Relaxed structures: amorphous Zn72Hf28 oxide

A learned potential made each cell by melting and quenching, and DFT then relaxed it at 0 K.

A cell of the glass, with its volume free (Hf12O55Zn31), relaxed in r2SCAN+rVV10:
98
Lattice="10.5716 0 0 0 10.5716 0 0 0 10.5716" pbc="T T T"
O 9.545 5.761 0.11
Hf 7.17 6.399 0.066
O 1.404 3.737 0.203
O 3.123 8.905 0.273
Zn 6.841 1.032 0.4
O 5.294 0.038 1.028
O 1.961 6.556 1.146
O 5.819 7.393 1.134
Hf 2.973 2.87 1.167
O 8.157 10.124 1.204
Hf 0.501 5.203 1.348
Zn 3.82 7.334 1.327
Zn 9.508 1.956 1.416
Zn 6.566 3.956 1.383
Zn 1.478 8.529 1.423
Zn 6.428 9.152 1.53
O 7.507 2.306 1.619
O 4.702 3.668 1.775
O 2.468 1.251 2.016
O 7.489 5.534 2.171
O 9.857 3.668 2.328
Zn 3.95 0.017 2.432
O 10.486 8.78 2.484
O 2.027 4.165 2.714
O 10.255 0.835 3.003
O 2.732 9.21 3.006
O 10.395 5.973 3.117
Hf 8.896 9.839 3.127
Zn 3.944 4.831 3.211
O 4.344 6.696 3.208
Zn 6.504 1.956 3.256
Zn 6.302 6.922 3.282
O 6.907 8.851 3.436
Zn 1.471 0.062 3.642
Zn 0.493 2.635 3.559
Hf 8.753 4.864 3.802
O 5.007 0.916 3.859
Zn 0.27 7.704 4.038
O 7.869 0.724 4.102
Zn 1.398 5.165 4.311
Zn 3.403 7.989 4.384
O 7.256 3.416 4.458
O 1.863 1.81 4.594
Zn 3.791 2.061 4.84
Zn 6.026 10.045 4.81
O 4.263 3.918 4.869
O 7.283 6.136 4.868
O 9.257 8.686 4.912
O 1.813 6.969 4.96
O 9.753 3.393 5.051
O 9.713 5.837 5.471
Hf 8.334 1.956 5.618
Zn 6.001 4.573 5.635
O 1.599 9.762 5.568
O 4.496 9.029 5.718
O 1.453 4.358 6.064
Hf 8.408 7.273 6.201
O 9.969 0.997 6.337
O 6.78 0.774 6.385
Zn 1.329 2.13 6.377
Zn 3.333 4.704 6.437
O 4.753 6.091 6.435
Zn 10.382 9.734 6.385
O 3.485 1.465 6.755
Zn 1.383 7.067 6.832
Hf 3.036 10.088 6.868
Hf 10.079 4.492 6.965
O 6.899 8.434 7.016
O 10.167 8.036 7.288
O 5.836 3.609 7.369
O 8.645 3.05 7.474
Hf 4.98 7.723 7.474
O 2.893 7.989 7.698
O 8.636 5.914 7.774
Hf 6.806 10.345 8.015
O 0.673 2.805 8.075
Zn 4.394 2.404 8.221
O 0.673 5.757 8.24
Zn 9.685 1.502 8.383
O 3.48 4.235 8.368
O 4.819 9.749 8.356
O 1.813 10.462 8.429
Zn 5.214 5.024 8.607
O 8.67 10.409 8.605
Zn 7.191 3.194 8.693
Zn 1.722 4.294 8.977
O 5.684 6.793 9.117
O 6.351 1.435 9.167
Hf 9.826 7.076 9.155
Zn 2.009 8.691 9.297
Zn 1.459 1.424 9.577
O 8.125 7.909 9.823
O 3.392 1.806 9.966
O 6.728 4.487 10.064
O 0.295 8.497 10.148
Zn 4.06 10.459 10.089
Zn 9.487 9.889 10.331
O 10.249 1.224 10.356

A cell of the glass, with its volume free (Hf12O55Zn31), relaxed in r2SCAN+rVV10:
98
Lattice="10.7459 0 0 0 10.7459 0 0 0 10.7459" pbc="T T T"
O 6.602 5.627 0.095
O 1.212 6.852 0.565
O 10.65 9.378 0.715
Zn 0.506 0.396 0.788
O 5.467 0.848 0.947
O 4.466 3.451 1.029
O 4.282 8.659 0.994
O 2.236 1.438 1.121
Zn 6.024 7.139 1.116
O 7.499 2.944 1.228
O 7.193 8.57 1.15
Zn 9.073 8.386 1.365
Hf 3.019 6.947 1.508
O 8.992 6.22 1.634
Zn 7.428 4.852 1.711
O 10.7 3.78 1.755
Zn 5.911 9.819 1.758
Zn 3.77 0.776 1.911
Zn 0.193 5.721 1.895
Zn 9.175 2.631 2.28
O 2.397 5.193 2.344
O 4.807 6.17 2.376
O 10.456 1.208 2.473
Zn 6.734 1.578 2.471
Zn 1.247 2.468 2.533
Hf 4.037 4.159 2.905
O 2.207 8.082 2.98
O 7.342 10.603 2.971
O 4.432 10.425 3.311
O 9.761 8.818 3.511
O 5.369 2.47 3.55
O 7.245 4.977 3.639
Zn 8.731 6.325 3.714
Zn 10.697 10.503 3.679
O 2.571 3.027 3.855
O 10.631 5.945 3.924
O 8.109 2.409 4.032
Zn 5.774 6.647 4.142
Zn 0.562 7.737 4.083
O 1.747 0.12 4.254
Hf 3.087 9.294 4.325
O 7.443 7.62 4.374
Hf 7.949 9.553 4.45
Zn 1.189 4.567 4.522
O 4.902 4.795 4.722
Zn 5.167 0.718 4.874
Hf 6.523 3.53 4.887
O 4.462 7.921 4.987
O 9.35 0.11 5.345
Zn 1.927 1.736 5.296
O 0.311 2.931 5.257
O 6.331 10.035 5.574
Hf 9.34 2.153 5.668
O 2.225 5.609 5.688
O 1.498 8.553 5.735
O 3.74 10.2 6.129
Zn 4.026 5.865 6.174
O 5.258 2.188 6.258
O 7.966 3.5 6.351
Zn 1.44 6.85 6.786
Hf 5.308 8.655 6.768
O 5.715 6.659 6.871
O 2.069 1.04 7.251
Zn 9.505 10.39 7.328
Hf 2.045 9.648 7.424
Zn 4.137 0.95 7.596
O 9.74 1.626 7.614
O 7.838 9.439 7.602
Zn 4.831 3.327 7.743
O 3.474 8.142 7.696
O 4.042 5.013 8.049
Zn 8.181 4.176 8.086
O 0.148 9.365 8.082
O 7.768 6.016 8.382
O 4.967 10.146 8.447
Zn 0.921 1.987 8.465
Zn 8.114 7.856 8.528
O 1.073 6.71 8.586
O 6.336 3.834 8.941
Hf 5.759 5.911 8.887
Zn 6.815 10.443 8.858
Zn 2.443 5.469 9.134
O 5.951 7.97 9.096
O 4.336 2.059 9.259
Zn 9.006 1.956 9.501
O 1.731 3.666 9.462
O 2.244 9.45 9.529
O 7.303 1.251 9.701
O 9.244 4.005 9.688
Hf 4.112 8.651 9.71
Hf 0.465 8.207 9.896
O 9.321 7.607 9.986
O 0.021 1.618 10.141
O 3.799 6.63 10.2
Zn 8.66 5.797 10.331
Hf 5.952 2.527 10.539
Zn 2.989 2.691 10.557
Zn 0.167 3.619 10.601

A cell of the glass, with its volume free (Hf12O55Zn31), relaxed in r2SCAN+rVV10:
98
Lattice="10.5796 0 0 0 10.5796 0 0 0 10.5796" pbc="T T T"
Zn 3.773 9.138 0.018
Zn 6.673 9.951 0.123
Zn 1.453 6.333 0.3
O 5.704 8.005 0.27
O 7.616 1.195 0.516
O 5.113 2.777 0.508
O 3.272 5.69 0.557
O 4.824 0.035 0.713
O 2.249 2.666 0.692
Zn 1.235 9.285 0.686
Hf 0.325 3.106 0.945
Zn 9.486 7.257 1.029
Zn 3.698 3.892 1.262
Zn 7.407 4.822 1.267
O 10.071 9.272 1.401
Zn 8.963 0.287 1.518
Zn 4.476 6.859 1.519
Zn 6.06 1.528 1.599
Zn 6.85 7.776 1.793
O 2.783 8.737 1.828
O 8.965 3.774 1.982
O 5.565 5.187 2.084
O 0.501 6.665 2.066
O 7.436 9.553 2.08
O 8.119 6.448 2.246
Zn 4.32 9.892 2.565
O 0.775 3.537 2.913
Zn 10.116 5.172 2.971
O 5.171 8.133 2.958
Zn 2.044 7.387 3.095
Zn 10.199 8.719 3.202
O 5.657 0.628 3.31
O 8.729 0.94 3.381
O 3.656 3.179 3.395
Zn 8.275 2.878 3.524
Hf 5.024 4.736 3.935
O 3.443 6.267 3.874
Hf 7.341 10.087 4.042
Zn 7.783 6.614 4.24
O 6.47 3.323 4.32
O 8.657 8.497 4.341
Hf 1.873 2.704 4.354
Zn 4.876 1.921 4.495
O 0.964 8.311 4.474
O 0.961 0.905 4.584
O 9.521 5.827 4.705
O 6.012 6.274 4.943
Hf 4.697 7.963 4.906
O 3.718 9.834 5.013
Zn 9.757 0.982 5.163
Zn 1.758 9.837 5.331
O 9.104 2.848 5.402
O 6.247 9.059 5.427
Zn 2.541 5.734 5.645
O 1.416 4.136 5.672
Zn 9.819 7.528 5.697
O 8.046 0.417 5.914
O 3.076 1.933 5.875
O 4.102 4.433 5.867
Zn 9.985 4.448 6.005
O 5.561 1.543 6.284
O 3.34 7.39 6.329
Hf 7.335 2.478 6.465
Zn 5.519 5.257 6.84
Hf 4.098 0.259 6.9
O 7.233 4.425 6.974
O 0.285 7.864 7.207
Zn 7.234 9.583 7.168
O 8.26 7.723 7.327
Hf 3.036 3.359 7.404
O 2.23 9.883 7.384
O 9.668 5.176 7.719
Hf 2.137 7.772 7.918
O 5.351 9.745 7.94
O 2.293 5.546 8.004
O 1.19 2.809 8.151
O 5.867 6.377 8.335
O 10.221 10.466 8.254
O 3.396 1.503 8.412
O 7.447 2.083 8.366
Hf 7.908 5.79 8.465
O 4.557 3.951 8.566
Zn 0.618 4.647 8.64
Hf 9.575 8.52 8.684
Hf 1.245 0.884 8.815
Zn 5.579 8.134 8.888
O 7.902 9.695 9.185
Zn 4.078 5.721 9.296
O 3.581 7.777 9.289
Zn 8.683 1.025 9.365
Zn 6.199 3.154 9.481
O 0.87 7.917 9.739
O 8.788 7.065 9.879
O 7.411 4.605 9.975
O 2.258 10.513 10.236
O 10.409 1.506 10.389
Zn 3.679 1.489 10.463
O 0.341 4.766 10.529

A cell of the glass, with its volume free (Hf12O55Zn31), relaxed in r2SCAN+rVV10:
98
Lattice="10.6132 0 0 0 10.6132 0 0 0 10.6132" pbc="T T T"
Zn 2.433 4.413 0.329
O 5.405 9.183 0.381
O 8.555 10.072 0.387
O 9.313 5.445 0.511
Hf 4.156 1.921 0.834
O 9.072 2.297 0.777
O 1.977 2.614 0.785
O 0.053 8.045 0.849
Zn 3.444 9.617 0.8
Zn 4.845 7.214 0.957
Zn 1.812 7.108 1.132
O 0.626 0.22 1.346
O 6.002 1.212 1.255
O 6.892 4.163 1.425
Hf 6.864 9.93 1.544
Hf 8.834 3.973 1.794
Zn 9.397 0.761 1.901
Zn 9.29 7.269 1.999
O 3.234 0.668 2.114
O 2.117 5.432 2.074
O 4.282 3.346 2.201
O 7.494 8.034 2.265
O 2.623 8.585 2.284
Zn 0.804 9.216 2.391
Hf 1.488 1.671 2.585
Zn 6.177 2.804 2.664
O 4.98 6.596 2.7
O 0.01 3.167 2.836
Zn 3.901 5.034 3.011
O 7.918 0.195 3.081
O 9.444 5.68 3.115
Zn 0.793 4.919 3.319
O 5.532 9.617 3.351
O 8.055 3.324 3.656
O 10.49 0.805 3.766
O 10.419 8.292 3.761
Hf 6.281 7.566 3.892
Zn 3.609 9.114 3.85
O 2.259 2.049 4.375
Zn 9.212 9.837 4.399
O 5.54 2.126 4.516
Hf 6.559 0.293 4.725
Hf 9.662 2.497 4.75
O 3.691 4.607 4.903
O 6.886 5.874 4.859
O 0.096 4.458 5.105
Hf 8.875 5.534 5.052
O 4.606 7.796 5.14
O 7.45 8.925 5.12
O 2.16 9.406 5.093
Zn 6.543 3.739 5.363
O 8.212 1.14 5.5
Hf 0.641 8.213 5.633
Zn 1.434 0.539 5.655
Hf 3.634 2.693 5.661
Zn 3.67 6.247 5.862
O 8.376 3.865 6.102
O 9.553 7.008 6.142
O 10.236 9.762 6.165
O 0.063 1.837 6.364
O 5.719 0.095 6.55
O 1.808 6.74 6.602
Zn 5.256 8.83 6.623
O 3.01 1.079 6.779
Zn 0.992 4.923 6.795
O 5.289 3.21 6.952
Zn 8.301 8.345 6.979
Zn 9.273 0.592 7.223
O 2.38 3.566 7.176
Zn 6.339 1.658 7.468
O 6.567 7.779 7.665
O 4.122 5.978 7.803
Zn 0.858 2.477 8.001
Zn 8.588 3.695 8.044
Zn 6.043 5.964 8
Zn 3.916 4.058 8.247
O 4.019 8.782 8.168
Zn 3.392 10.582 8.183
O 7.974 1.863 8.317
O 10.445 4.189 8.253
O 8.646 9.699 8.334
Hf 2.62 7.313 8.631
O 1.113 8.644 8.629
O 7.206 4.734 8.857
O 0.043 0.921 9.042
O 9.31 7.205 9.116
Zn 5.728 8.416 9.282
Zn 10.472 5.625 9.563
Hf 10 8.974 9.619
O 1.79 5.715 9.673
Zn 8.757 1.17 9.883
O 3.302 0.512 10.025
Zn 7.895 6.282 10.041
O 4.244 3.601 10.073
O 5.993 6.545 10.195
Zn 1.403 1.03 10.31
Zn 5.972 4.455 10.428
O 3.243 7.701 10.52

A cell of the glass, with its volume free (Hf12O55Zn31), relaxed in r2SCAN+rVV10:
98
Lattice="10.5405 0 0 0 10.5405 0 0 0 10.5405" pbc="T T T"
O 5.273 1.359 0
Zn 6.735 5.563 0.068
O 2.253 5.712 0.092
O 2.516 8.796 0.067
O 4.965 4.977 0.406
O 8.542 1.569 0.667
Zn 1.852 10.401 0.724
Zn 4.07 7.87 0.823
Zn 9.603 0.061 1.05
Zn 4.129 2.592 1.138
O 5.672 8.859 1.101
Hf 0.613 5.415 1.207
Zn 9.086 7.333 1.242
Hf 8.651 3.479 1.348
Zn 4.933 0.101 1.412
O 8.224 5.609 1.395
O 8.402 9.045 1.371
O 3.109 0.856 1.894
Zn 3.833 5.318 1.972
O 0.57 10.173 2.245
O 10.077 4.182 2.563
O 1.995 5.037 2.637
O 0.051 6.978 2.621
Zn 6.983 9.15 2.624
O 3.643 7.211 2.674
O 7.452 2.747 2.791
O 4.526 3.635 2.765
O 5.759 0.198 3.151
Hf 2.021 0.568 3.623
Zn 6.208 4.043 3.564
Zn 10.208 8.92 3.552
Zn 9.242 5.891 3.685
Zn 1.923 6.775 3.651
Zn 4.563 8.539 3.736
O 8.415 10.134 3.947
O 0.727 1.99 4.011
Zn 0.946 3.888 4.012
Hf 7.148 1.256 4.122
O 6.367 8.09 4.154
O 7.583 5.131 4.346
Zn 3.76 3.469 4.544
O 3.35 9.681 4.594
O 9.238 7.652 4.899
O 0.845 9.855 4.862
O 3.179 1.682 5.03
Zn 6.274 6.387 5.029
O 5.91 2.626 5.186
O 2.37 4.558 5.284
O 10.269 4.886 5.349
Zn 10.297 0.952 5.43
Zn 8.647 3.849 5.439
O 8.631 1.936 5.467
O 4.944 5.107 5.515
O 1.672 7.352 5.488
Zn 4.626 0.441 5.58
Hf 7.818 8.944 5.577
O 6.478 -0.001 5.786
Zn 3.298 6.155 6.152
Zn 10.439 6.722 6.161
Hf 2.204 9.281 6.376
O 6.885 7.429 6.688
Zn 1.281 4.517 6.828
O 3.905 7.982 6.815
O 8.988 10.006 6.804
O 1.069 0.633 6.983
Zn 2.59 1.896 7.026
Hf 5.643 3.64 6.976
Zn 7.664 1.088 7.082
O 7.746 4.075 7.217
O 3.592 0.128 7.326
O 3.769 3.344 7.687
Zn 7.589 5.945 7.735
O 9.615 5.944 7.903
O 6.19 1.935 8.04
O 0.642 3.25 8.034
O 2.323 5.826 7.988
O 1.004 8.673 8.01
O 5.46 5.359 8.166
Hf 5.358 7.676 8.154
Hf 10.24 0.032 8.398
O 9.019 1.734 8.446
Hf 9.31 3.743 8.614
Zn 4.861 0.564 8.729
O 5.908 9.444 8.794
Zn 9.293 7.509 9.021
Hf 3.691 4.828 9.309
O 7.234 7.053 9.423
Hf 1.856 7.377 9.399
O 9.069 9.345 9.449
O 4.006 7.077 9.516
Zn 1.248 2.6 9.845
Zn 7.06 1.909 9.906
O 0.674 0.772 10.041
O 7.734 3.839 10.004
Zn 7.181 9.025 10.236
O 2.95 3.197 10.301
O 0.063 6.996 10.428
O 10.324 3.934 10.497

A cell of the glass, with its volume free (Hf12O55Zn31), relaxed in r2SCAN+rVV10:
98
Lattice="10.6744 0 0 0 10.6744 0 0 0 10.6744" pbc="T T T"
Zn 1.403 2.048 0.08
Zn 4.611 3.268 0.057
O 6.315 7.939 0.168
O 8.004 10.295 0.215
Zn 2.156 9.772 0.305
O 1.368 5.649 0.833
Zn 4.573 7.985 0.83
O 10.614 2.925 0.913
O 8.868 5.319 1.001
Hf 9.749 9.523 1.025
O 2.522 0.85 1.085
Zn 7.103 4.343 1.112
Zn 4.407 0.999 1.251
O 7.706 2.442 1.433
O 0.119 7.864 1.393
Zn 6.785 9.351 1.549
O 3.116 8.764 1.616
O 4.967 2.9 1.912
Zn 1.915 7.308 1.872
Zn 0.902 4.278 2.073
O 10.503 0.293 2.176
Zn 9.505 1.981 2.2
O 5.878 0.361 2.337
O 8.448 8.776 2.46
Zn 1.69 0.968 2.919
O 1.936 3.037 3.092
O 6.954 4.479 3.078
Zn 8.755 5.185 3.094
O 5.785 8.461 3.1
Hf 6.584 2.224 3.255
Zn 3.732 2.927 3.474
O 1.832 6.779 3.642
O 10.455 4.496 3.664
O 3.565 0.892 3.893
O 8.556 2.153 3.94
Hf 4.963 10.074 4.08
Hf 7.598 8.224 4.193
Zn 5.696 5.136 4.457
Zn 0.154 6.315 4.464
O 8.929 6.679 4.494
O 5.269 3.188 4.62
O 0.811 1.097 4.744
Zn 0.855 3.142 4.746
Zn 9.701 0.501 4.809
O 6.264 0.843 4.865
O 3.334 9.208 5.014
O 3.973 5.618 5.133
O 8.605 9.658 5.184
O 6.608 6.661 5.306
Hf 2.878 7.271 5.253
O 6.15 9.171 5.579
Zn 2.153 0.015 5.675
Zn 8.734 3.132 5.687
Zn 4.812 1.95 6.041
O 1.191 6.788 6.151
O 9.633 4.705 6.332
O 8.861 1.411 6.496
O 1.308 3.677 6.519
Hf 8.056 6.006 6.562
Hf 7.352 10.572 6.624
O 7.214 4.086 6.751
O 3.214 1.227 7.045
Zn 5.659 7.911 7.032
Zn 4.037 5.345 7.088
O 0.998 9.708 7.085
O 3.837 7.311 7.21
O 9.532 7.129 7.359
O 6.137 1.386 7.475
Hf 0.454 5.494 7.492
O 4.527 3.569 7.685
Hf 2.473 2.944 7.949
O 6.773 6.568 8.043
O 6.236 9.51 8.127
O 8.833 10.074 8.086
O 2.349 5.051 8.221
Zn 9.686 1.289 8.251
Hf 6.484 3.17 8.307
Hf 10.374 8.737 8.275
Zn 1.851 0.064 8.463
Zn 4.873 0.084 8.759
O 0.892 1.786 8.759
Zn 2.907 7.777 8.85
O 0.965 7.219 9.051
O 8.251 2.445 9.211
O 10.201 4.955 9.23
O 3.289 9.711 9.278
Zn 7.476 8.889 9.479
Zn 5.889 6.336 9.713
O 2.845 3.237 10.033
O 9.184 8.028 9.999
O 0.424 9.904 10.031
O 5.358 1.457 10.095
O 6.147 4.354 10.068
Zn 2.634 5.235 10.145
O 3.974 6.62 10.152
Zn 9.368 3.606 10.306
Zn 7.256 1.319 10.605
Hf 10.255 6.456 10.667
